Relaxed surfaces of N2O2F2Y6Se6Mg3 (P-1)

Miller indices refer to the conventional cell with roughly a = 6.7 Å, b = 6.7 Å, c = 10.2 Å, alpha = 96.4°, beta = 77.4°, gamma = 120.1°. A slab's termination, or an adsorbate's site, needn't be the most stable one. Unless it was free, the lattice is the bulk crystal's, which may come from another functional.

A (112) slab (8 F, 12 Mg, 8 N, 8 O, 24 Se and 24 Y atoms), relaxed in r2SCAN+rVV10:
84
Lattice="11.5526 0 0 1.9262 11.479 0 0 0 25.9672" pbc="T T F"
F 6.138 4.719 7.846
O 6.728 8.768 7.904
N 5.489 1.085 7.961
Se 2.84 5.455 8.204
Se 2.112 1.601 8.336
Se 3.387 9.332 8.282
Y 4.638 3.008 8.4
Y 6.141 10.828 8.382
Y 5.43 7.08 8.54
Se 9.911 2.258 8.599
Se 10.623 6.098 8.58
Se 11.184 9.884 8.599
Mg 11.513 0.022 8.677
Mg 0.674 3.845 8.662
Mg 1.335 7.671 8.678
Y 7.331 0.631 8.933
Y 8.167 4.688 9.022
Y 8.569 8.36 8.992
N 7.355 6.573 9.574
F 6.755 2.922 9.663
O 7.942 10.437 9.712
O 4.186 3.299 10.564
F 5.365 10.808 10.644
N 4.746 7.149 10.681
Y 3.488 5.38 11.164
Y 3.881 9.076 11.229
Se 0.164 0.005 11.272
Mg 10.198 2.232 11.342
Se 0.82 3.883 11.261
Se 1.416 7.614 11.322
Y 2.797 1.612 11.38
Mg 10.768 6.07 11.412
Mg 11.419 9.883 11.351
Y 6.683 6.672 11.704
Se 8.041 0.681 11.76
Se 8.663 4.406 11.796
Se 9.28 8.279 11.816
Y 5.991 2.903 11.885
Y 7.511 10.691 11.859
N 4.733 1.148 12.414
O 5.302 4.982 12.513
F 6.036 8.955 12.479
F 2.765 5.358 13.488
O 3.499 9.331 13.454
N 2.142 1.686 13.554
Y 1.29 3.622 14.108
Y 2.81 11.41 14.082
Se 10.387 2.153 14.207
Se 11.074 6.033 14.152
Se 11.691 9.907 14.171
Y 2.118 7.641 14.263
Mg 8.229 0.602 14.626
Y 4.078 1.222 14.588
Mg 8.935 4.43 14.616
Se 7.385 6.699 14.646
Mg 9.585 8.243 14.556
Se 6.711 2.829 14.695
Y 4.92 5.237 14.738
Se 7.981 10.43 14.707
Y 5.313 8.933 14.803
F 3.436 3.505 15.323
N 4.055 7.164 15.286
O 4.616 11.014 15.403
O 0.859 3.876 16.255
F 2.046 11.391 16.304
N 1.446 7.74 16.393
Y 12.187 9.625 16.945
Y 11.096 2.203 17.034
Y 11.785 5.953 16.975
Mg 6.915 2.812 17.29
Mg 7.466 6.642 17.289
Mg 8.127 10.468 17.306
Se 8.517 0.576 17.368
Se 9.17 4.429 17.369
Y 3.371 7.233 17.428
Se 9.731 8.215 17.387
Se 4.763 1.233 17.631
Y 2.66 3.485 17.585
Y 4.163 11.305 17.567
Se 5.414 4.981 17.685
Se 5.961 8.858 17.763
N 1.386 1.749 18.006
O 2.073 5.545 18.064
F 2.663 9.594 18.122

A (-211) slab (8 F, 12 Mg, 8 N, 8 O, 24 Se and 24 Y atoms), relaxed in r2SCAN+rVV10:
84
Lattice="11.596 0 0 5.7783 11.3836 0 0 0 26.0356" pbc="T T F"
O 5.878 1.22 7.931
F 9.568 1.152 7.913
N 1.912 1.258 7.868
Se 9.678 4.547 8.192
Se 5.744 4.636 8.304
Se 13.53 4.675 8.343
Y 3.83 2.149 8.386
Y 11.737 2.271 8.47
Y 7.605 2.442 8.453
Se 5.792 8.42 8.626
Se 9.641 8.401 8.603
Se 13.511 8.455 8.648
Mg 7.752 6.399 8.692
Mg 11.567 6.44 8.696
Mg 3.835 6.468 8.705
Y 11.437 10.721 8.976
Y 7.742 10.801 8.989
Y 15.559 10.535 9.062
F 7.808 0.241 9.614
O 11.473 0.325 9.656
N 3.897 0.354 9.726
N 7.69 2.884 10.574
O 11.684 2.916 10.656
F 3.799 3.007 10.742
Y 9.631 3.861 11.203
Y 5.903 3.974 11.328
Y 13.425 4.148 11.309
Se 3.889 6.293 11.307
Se 7.757 6.285 11.299
Se 11.508 6.295 11.329
Mg 5.806 8.185 11.427
Mg 9.626 8.25 11.398
Mg 13.513 8.152 11.379
Y 3.953 0.783 11.829
Y 11.483 0.975 11.81
Se 11.659 10.034 11.807
Se 15.409 10.037 11.804
Y 7.752 1.075 11.89
Se 7.668 10.05 11.871
F 1.99 1.936 12.423
O 5.71 2.017 12.497
N 9.683 2.056 12.548
N 13.494 4.542 13.488
O 5.871 4.58 13.538
F 9.592 4.662 13.613
Y 3.829 5.522 14.145
Y 11.694 5.622 14.225
Y 7.628 5.815 14.207
Se 5.7 7.947 14.229
Se 9.692 7.931 14.165
Se 13.547 7.943 14.232
Mg 7.733 9.731 14.638
Mg 11.554 9.796 14.609
Se 3.824 0.312 14.736
Se 7.692 0.304 14.729
Se 11.67 0.302 14.707
Y 9.752 2.449 14.727
Y 5.679 2.624 14.707
Mg 15.443 9.829 14.656
Y 1.951 2.736 14.833
F 7.783 3.59 15.293
O 11.494 3.681 15.38
N 3.891 3.713 15.462
N 7.685 6.243 16.31
O 11.705 6.272 16.38
F 3.773 6.356 16.422
Y 9.618 7.18 17.047
Y 13.397 7.446 16.974
Y 5.923 7.26 17.059
Mg 7.746 0.129 17.33
Mg 3.83 0.198 17.344
Mg 11.61 0.158 17.34
Se 15.445 9.526 17.388
Se 7.719 9.58 17.433
Se 11.567 9.561 17.41
Y 3.977 4.155 17.582
Y 11.441 4.326 17.566
Y 7.752 4.449 17.65
Se 9.647 1.923 17.692
Se 5.838 1.961 17.731
Se 1.903 2.051 17.844
O 5.704 5.377 18.105
F 13.61 5.445 18.122
N 9.669 5.339 18.167

A (1-22) slab (8 F, 12 Mg, 8 N, 8 O, 24 Se and 24 Y atoms), relaxed in r2SCAN+rVV10 with the first 38 atoms held:
84
Lattice="11.5401 0 0 1.9049 11.4716 0 0 0 26.0718" pbc="T T F"
O 3.566 3.348 10.741
Y 4.932 5.08 11.177
Se 8.045 10.39 11.3
Se 6.824 2.784 11.381
Se 7.478 6.556 11.396
Y 5.468 8.756 11.421
Y 4.29 1.305 11.454
Mg 9.026 4.342 11.544
Mg 8.327 0.542 11.606
Mg 9.629 8.178 11.575
Y 1.523 3.58 11.696
Y 2.251 7.6 11.729
Se 10.529 2.101 11.77
Se 11.78 9.8 11.754
Se 11.214 5.966 11.851
Y 2.786 11.276 11.973
O 2.248 1.537 12.409
N 3.567 9.291 12.466
F 2.947 5.32 12.579
F 5.44 5.017 13.493
N 4.819 1.045 13.606
O 6.139 8.8 13.663
Y 7.505 10.532 14.098
Se 8.713 4.371 14.221
Se 8.146 0.536 14.318
Y 6.136 2.737 14.342
Se 9.397 8.236 14.302
Y 6.863 6.757 14.376
Mg 10.297 2.158 14.497
Mg 10.9 5.994 14.528
Mg 11.599 9.794 14.465
Y 4.096 9.032 14.618
Y 2.918 1.58 14.651
Se 0.908 3.781 14.676
Se 1.562 7.553 14.691
Se 2.246 11.418 14.772
Y 3.454 5.256 14.895
O 4.82 6.989 15.33
F 2.191 5.619 7.803
N 1.55 1.615 7.955
O 2.812 9.414 8.032
Se 5.464 4.943 8.28
Se 6.15 8.792 8.349
Y 4.208 11.13 8.307
Se 4.925 1.103 8.393
Y 2.833 3.314 8.525
Y 3.583 7.349 8.569
Se 8.682 0.476 8.703
Se 9.204 4.362 8.662
Mg 7.588 6.563 8.748
Se 9.874 8.145 8.657
Mg 8.318 10.397 8.713
Mg 7.012 2.716 8.751
Y 11.235 2.161 8.905
Y 12.41 9.581 8.942
Y 11.743 5.822 9.073
N 0.957 3.868 9.613
O 1.53 7.579 9.582
F 2.216 11.343 9.77
F 4.762 11.032 10.578
N 4.141 7.066 10.683
N 4.246 3.27 15.389
F 5.529 10.776 15.494
F 8.075 10.465 16.302
O 6.856 2.758 16.49
N 7.429 6.469 16.458
Y 8.184 4.515 16.999
Y 7.516 0.756 17.13
Y 8.691 8.176 17.167
Mg 0.799 3.774 17.323
Mg 1.375 7.621 17.321
Se 10.052 2.192 17.414
Se 10.723 5.975 17.41
Se 11.244 9.86 17.369
Mg 1.974 11.411 17.359
Y 4.803 2.987 17.503
Y 5.553 7.023 17.547
Se 2.236 1.544 17.722
Se 3.461 9.233 17.679
Se 2.922 5.394 17.792
Y 6.083 10.678 17.765
O 5.575 0.922 18.04
N 6.836 8.721 18.117
F 6.195 4.717 18.269

A (1-11) slab (4 F, 6 Mg, 4 N, 4 O, 12 Se and 12 Y atoms), relaxed in r2SCAN+rVV10:
42
Lattice="6.6991 0 0 2.2671 10.6551 0 0 0 26.8016" pbc="T T F"
Se 5.42 8.294 7.614
Y 3.354 9.859 8.644
F 7.82 10.491 8.558
Mg 4.396 6.468 9.043
O 0.984 1.315 9.221
Se 2.054 7.408 9.468
Y 5.626 1.922 9.56
Se 3.533 3.994 9.748
Y 6.569 9.291 10.199
N 4.381 9.774 10.548
N 4.492 0.776 10.948
Mg 1.341 5.345 10.888
Y 2.282 1.31 10.994
Se 5.665 6.678 11.347
Se 6.792 3.197 11.857
Y 3.294 8.488 11.901
Mg 4.493 4.532 12.298
O 7.898 9.115 12.257
F 1.062 0.077 12.939
Y 5.453 0.59 12.949
Se 2.323 5.999 13.198
Se 3.275 2.532 13.603
Y 6.844 7.941 13.853
F 4.536 8.454 13.862
Mg 1.104 3.998 14.503
O 6.666 10.07 14.544
Y 2.304 0.043 14.901
Se 5.505 5.333 14.945
Se 6.631 1.853 15.454
Y 3.316 7.221 15.808
Mg 4.257 3.186 15.914
N 7.805 7.755 15.854
N 3.484 9.412 16.253
Y 7.996 9.894 16.602
Se 2.065 4.536 17.053
Y 6.671 6.609 17.242
Se 3.544 1.123 17.334
O 4.614 7.215 17.581
Mg 1.202 2.062 17.759
F 6.744 8.694 18.243
Y 4.511 9.327 18.158
Se 0.177 0.237 19.188
